Relaxed crystal structures

Mo9Ge (P4/m), relaxed in r2SCAN:
{"group": "P4/m", "cell": {"a": 7.203, "c": 3.12}, "sites": [["Mo", "1a", 0, 0, 0], ["Mo", "4j", 0.1815, 0.3916, 0], ["Mo", "4k", 0.1023, 0.7041, 0.5], ["Ge", "1c", 0.5, 0.5, 0]]}

Mo9Ge (P-1), relaxed in r2SCAN:
{"group": "P-1", "cell": {"a": 5.204, "b": 5.206, "c": 6.297, "alpha": 72.22, "beta": 107.7, "gamma": 95.34}, "sites": [["Ge", "1a", 0, 0, 0], ["Mo", "1b", 0, 0, 0.5], ["Mo", "2i", 0.799, 0.5977, 0.3023], ["Mo", "2i", 0.5974, 0.1998, 0.597], ["Mo", "2i", 0.4093, 0.8006, 0.9021], ["Mo", "2i", 0.1987, 0.4094, 0.2003]]}

Mo9Ge (P-4m2), relaxed in r2SCAN:
{"group": "P-4m2", "cell": {"a": 4.995, "c": 24.94}, "sites": [["Mo", "1a", 0, 0, 0], ["Mo", "1d", 0, 0, 0.5], ["Mo", "2e", 0, 0, 0.0992], ["Mo", "2e", 0, 0, 0.1985], ["Mo", "2e", 0, 0, 0.2988], ["Mo", "2e", 0, 0, 0.399], ["Ge", "2g", 0.5, 0, 0.0496], ["Ge", "2g", 0.5, 0, 0.8519], ["Mo", "2g", 0.5, 0, 0.2488], ["Mo", "2g", 0.5, 0, 0.4496], ["Mo", "2g", 0.5, 0, 0.6513], ["Mo", "4k", 0.2482, 0.5, 0.0487], ["Mo", "4k", 0.2514, 0.5, 0.8531], ["Mo", "4k", 0.25, 0.5, 0.2465], ["Mo", "4k", 0.2505, 0.5, 0.4492], ["Mo", "4k", 0.2501, 0.5, 0.6522]]}

Mo9Ge (P4/mmm), relaxed in r2SCAN:
{"group": "P4/mmm", "cell": {"a": 3.172, "c": 15.379}, "sites": [["Ge", "1a", 0, 0, 0], ["Mo", "2h", 0.5, 0.5, 0.0972], ["Mo", "2g", 0, 0, 0.194], ["Mo", "2h", 0.5, 0.5, 0.2967], ["Mo", "2g", 0, 0, 0.3973], ["Mo", "1d", 0.5, 0.5, 0.5]]}

Mo9Ge (P-1), relaxed in r2SCAN:
{"group": "P-1", "cell": {"a": 2.754, "b": 6.811, "c": 8.851, "alpha": 108.83, "beta": 89.97, "gamma": 97.8}, "sites": [["Ge", "1a", 0, 0, 0], ["Mo", "1b", 0, 0, 0.5], ["Mo", "2i", 0.7956, 0.3989, 0.099], ["Mo", "2i", 0.5931, 0.7982, 0.201], ["Mo", "2i", 0.401, 0.203, 0.3027], ["Mo", "2i", 0.2022, 0.6017, 0.3997]]}

Mo9Ge (C2/m), relaxed in r2SCAN:
{"group": "C2/m", "cell": {"a": 13.366, "b": 4.439, "c": 5.424, "beta": 105.94}, "sites": [["Ge", "2a", 0, 0, 0], ["Mo", "2c", 0, 0, 0.5], ["Mo", "4i", 0.2017, 0, 0.3035], ["Mo", "4i", 0.4009, 0, 0.6118], ["Mo", "4i", 0.6035, 0, 0.8989], ["Mo", "4i", 0.8024, 0, 0.1994]]}

Mo9Ge (I41/a), relaxed in r2SCAN:
{"group": "I4_1/a", "origin": 1, "cell": {"a": 9.912, "c": 6.301}, "sites": [["Ge", "4a", 0, 0, 0], ["Mo", "4b", 0, 0, 0.5], ["Mo", "16f", 0.2008, 0.0994, 0.2523], ["Mo", "16f", 0.2054, 0.1001, 0.7486]]}

Mo9Ge (P4/n), relaxed in r2SCAN:
{"group": "P4/n", "origin": 2, "cell": {"a": 7.008, "c": 6.304}, "sites": [["Ge", "2c", 0.25, 0.25, 0.1259], ["Mo", "2c", 0.25, 0.25, 0.6222], ["Mo", "8g", 0.3496, 0.5522, 0.3777], ["Mo", "8g", 0.3569, 0.5537, 0.8748]]}

Mo9Ge (P-1), relaxed in r2SCAN:
{"group": "P-1", "cell": {"a": 7.016, "b": 7.028, "c": 7.024, "alpha": 78.36, "beta": 66.38, "gamma": 89.87}, "sites": [["Ge", "2i", 0.1994, 0.2253, 0.1257], ["Mo", "2i", 0.592, 0.4216, 0.1296], ["Mo", "2i", 0.0033, 0.6184, 0.125], ["Mo", "2i", 0.8063, 0.0272, 0.1239], ["Mo", "2i", 0.3972, 0.8328, 0.1259], ["Mo", "2i", 0.6007, 0.6763, 0.3695], ["Mo", "2i", 0.2001, 0.4757, 0.3771], ["Mo", "2i", 0.7964, 0.2778, 0.3772], ["Mo", "2i", -0.0045, 0.8718, 0.3834], ["Mo", "2i", 0.403, 0.0737, 0.3774]]}

Mo9Ge (P42/mmc), relaxed in r2SCAN:
{"group": "P4_2/mmc", "cell": {"a": 4.996, "c": 24.946}, "sites": [["Ge", "4i", 0, 0.5, 0.4], ["Mo", "4i", 0, 0.5, 0.2004], ["Mo", "2c", 0, 0.5, 0], ["Mo", "2e", 0, 0, 0.25], ["Mo", "4g", 0, 0, 0.0503], ["Mo", "4g", 0, 0, 0.1497], ["Mo", "4k", 0.2477, 0.5, 0.5], ["Mo", "8p", 0.5, 0.25, 0.1994], ["Mo", "8p", 0.5, 0.2526, 0.4004]]}

Mo8Ge (R-3), no spin, relaxed in r2SCAN:
{"group": "R-3", "cell": {"a": 7.694, "c": 8.139}, "sites": [["Ge", "3a", 0, 0, 0], ["Mo", "6c", 0, 0, 0.3369], ["Mo", "18f", 0.3399, 0.0061, 0.1134]]}

Mo9Ge (P21/c), relaxed in r2SCAN:
{"group": "P2_1/n", "cell": {"a": 7.008, "b": 12.564, "c": 7.033, "beta": 89.83}, "sites": [["Ge", "4e", 0.0482, 0.8129, 0.1497], ["Mo", "4e", 0.4426, 0.8136, 0.3466], ["Mo", "4e", 0.8528, 0.8125, 0.5425], ["Mo", "4e", 0.6551, 0.813, 0.9516], ["Mo", "4e", 0.2471, 0.8127, 0.757], ["Mo", "4e", 0.5484, 0.9348, 0.6496], ["Mo", "4e", 0.1509, 0.9388, 0.4506], ["Mo", "4e", 0.7471, 0.9389, 0.2532], ["Mo", "4e", 0.9489, 0.9415, 0.8479], ["Mo", "4e", 0.3538, 0.9384, 0.049]]}

Mo9Ge (P2/m), relaxed in r2SCAN:
{"group": "P2/m", "cell": {"a": 5.203, "b": 4.441, "c": 6.834, "beta": 101.61}, "sites": [["Ge", "1a", 0, 0, 0], ["Mo", "1h", 0.5, 0.5, 0.5], ["Mo", "2n", 0.3064, 0.5, 0.1017], ["Mo", "2m", 0.5929, 0, 0.2026], ["Mo", "2n", 0.9056, 0.5, 0.2942], ["Mo", "2m", 0.1993, 0, 0.4056]]}

Mo9Ge (R-3m), no spin, relaxed in r2SCAN:
{"group": "R-3m", "cell": {"a": 4.438, "c": 27.211}, "sites": [["Ge", "3a", 0, 0, 0], ["Mo", "3b", 0, 0, 0.5], ["Mo", "6c", 0, 0, 0.1012], ["Mo", "6c", 0, 0, 0.2008], ["Mo", "6c", 0, 0, 0.2983], ["Mo", "6c", 0, 0, 0.3985]]}

Mo9Ge (P-1), relaxed in r2SCAN:
{"group": "P-1", "cell": {"a": 6.849, "b": 6.868, "c": 7.667, "alpha": 79.16, "beta": 100.87, "gamma": 118.41}, "sites": [["Ge", "2i", 0.6743, 0.0246, 0.7761], ["Mo", "2i", 0.0802, 0.2238, 0.9791], ["Mo", "2i", 0.2286, 0.6788, 0.9271], ["Mo", "2i", 0.3713, 0.1278, 0.8715], ["Mo", "2i", 0.5218, 0.5704, 0.8248], ["Mo", "2i", 0.8262, 0.4799, 0.7235], ["Mo", "2i", 0.9757, 0.9235, 0.6737], ["Mo", "2i", 0.1193, 0.3727, 0.6272], ["Mo", "2i", 0.27, 0.8209, 0.5756], ["Mo", "2i", 0.4286, 0.2717, 0.5239]]}

Mo9Ge (C2/m), relaxed in r2SCAN:
{"group": "C2/m", "cell": {"a": 9.456, "b": 4.432, "c": 7.676, "beta": 105.78}, "sites": [["Ge", "2a", 0, 0, 0], ["Mo", "2d", 0, 0.5, 0.5], ["Mo", "4i", 0.3066, 0, 0.0982], ["Mo", "4i", 0.6043, 0, 0.2054], ["Mo", "4i", 0.8989, 0, 0.3029], ["Mo", "4i", 0.1969, 0, 0.3957]]}

Mo9Ge (C2/m), relaxed in PBEsol:
{"group": "C2/m", "cell": {"a": 9.389, "b": 4.404, "c": 7.628, "beta": 105.75}, "sites": [["Ge", "2a", 0, 0, 0], ["Mo", "2d", 0, 0.5, 0.5], ["Mo", "4i", 0.306, 0, 0.0985], ["Mo", "4i", 0.6044, 0, 0.2052], ["Mo", "4i", 0.8992, 0, 0.3026], ["Mo", "4i", 0.1976, 0, 0.3963]]}

Mo9Ge (C2/m), relaxed in PBEsol:
{"group": "C2/m", "cell": {"a": 9.372, "b": 4.407, "c": 15.255, "beta": 105.72}, "sites": [["Ge", "4i", 0.7498, 0, 0.1235], ["Mo", "4i", 0.1457, 0, 0.0249], ["Mo", "4i", 0.4436, 0, 0.0737], ["Mo", "4i", 0.0559, 0, 0.1738], ["Mo", "4i", 0.3543, 0, 0.2258], ["Mo", "4i", 0.6489, 0, 0.275], ["Mo", "4i", 0.9482, 0, 0.3233], ["Mo", "4i", 0.251, 0, 0.3745], ["Mo", "4i", 0.5513, 0, 0.4248], ["Mo", "4i", 0.8518, 0, 0.476]]}

Mo9Ge (P21/m), relaxed in PBEsol:
{"group": "P2_1/m", "cell": {"a": 9.344, "b": 4.416, "c": 7.647, "beta": 105.86}, "sites": [["Ge", "2e", 0.1497, 0.25, 0.7991], ["Mo", "2e", 0.2507, 0.25, 0.4965], ["Mo", "2e", 0.348, 0.25, 0.1962], ["Mo", "2e", 0.4537, 0.25, 0.8986], ["Mo", "2e", 0.5469, 0.25, 0.5975], ["Mo", "2e", 0.653, 0.25, 0.2988], ["Mo", "2e", 0.7495, 0.25, -0.003], ["Mo", "2e", 0.8467, 0.25, 0.7002], ["Mo", "2e", 0.9543, 0.25, 0.4069], ["Mo", "2e", 0.0467, 0.25, 0.1025]]}

Mo9Ge (C2/m), relaxed in PBEsol:
{"group": "C2/m", "cell": {"a": 9.369, "b": 4.41, "c": 15.235, "beta": 105.52}, "sites": [["Ge", "4i", 0.9001, 0, 0.1487], ["Mo", "2a", 0, 0, 0], ["Mo", "2c", 0, 0, 0.5], ["Mo", "4i", 0.2954, 0, 0.0472], ["Mo", "4i", 0.5948, 0, 0.1002], ["Mo", "4i", 0.2058, 0, 0.1988], ["Mo", "4i", 0.504, 0, 0.2509], ["Mo", "4i", 0.8009, 0, 0.3007], ["Mo", "4i", 0.0992, 0, 0.348], ["Mo", "4i", 0.4019, 0, 0.3997], ["Mo", "4i", 0.7026, 0, 0.4516]]}

Mo9Ge (P21/m), relaxed in r2SCAN:
{"group": "P2_1/m", "cell": {"a": 8.903, "b": 4.441, "c": 8.142, "beta": 105.86}, "sites": [["Ge", "2e", 0.2742, 0.25, 0.0991], ["Mo", "2e", 0.5783, 0.25, 0.3002], ["Mo", "2e", 0.8758, 0.25, 0.5], ["Mo", "2e", 0.1764, 0.25, 0.7061], ["Mo", "2e", 0.4799, 0.25, 0.8955], ["Mo", "2e", 0.7749, 0.25, 0.1032], ["Mo", "2e", 0.073, 0.25, 0.3063], ["Mo", "2e", 0.373, 0.25, 0.4944], ["Mo", "2e", 0.6738, 0.25, 0.6954], ["Mo", "2e", 0.9675, 0.25, 0.8991]]}

Mo (Pm-3n), no spin, relaxed in r2SCAN:
{"group": "Pm-3n", "cell": {"a": 5.027}, "sites": [["Mo", "2a", 0, 0, 0], ["Mo", "6c", 0.25, 0, 0.5]]}
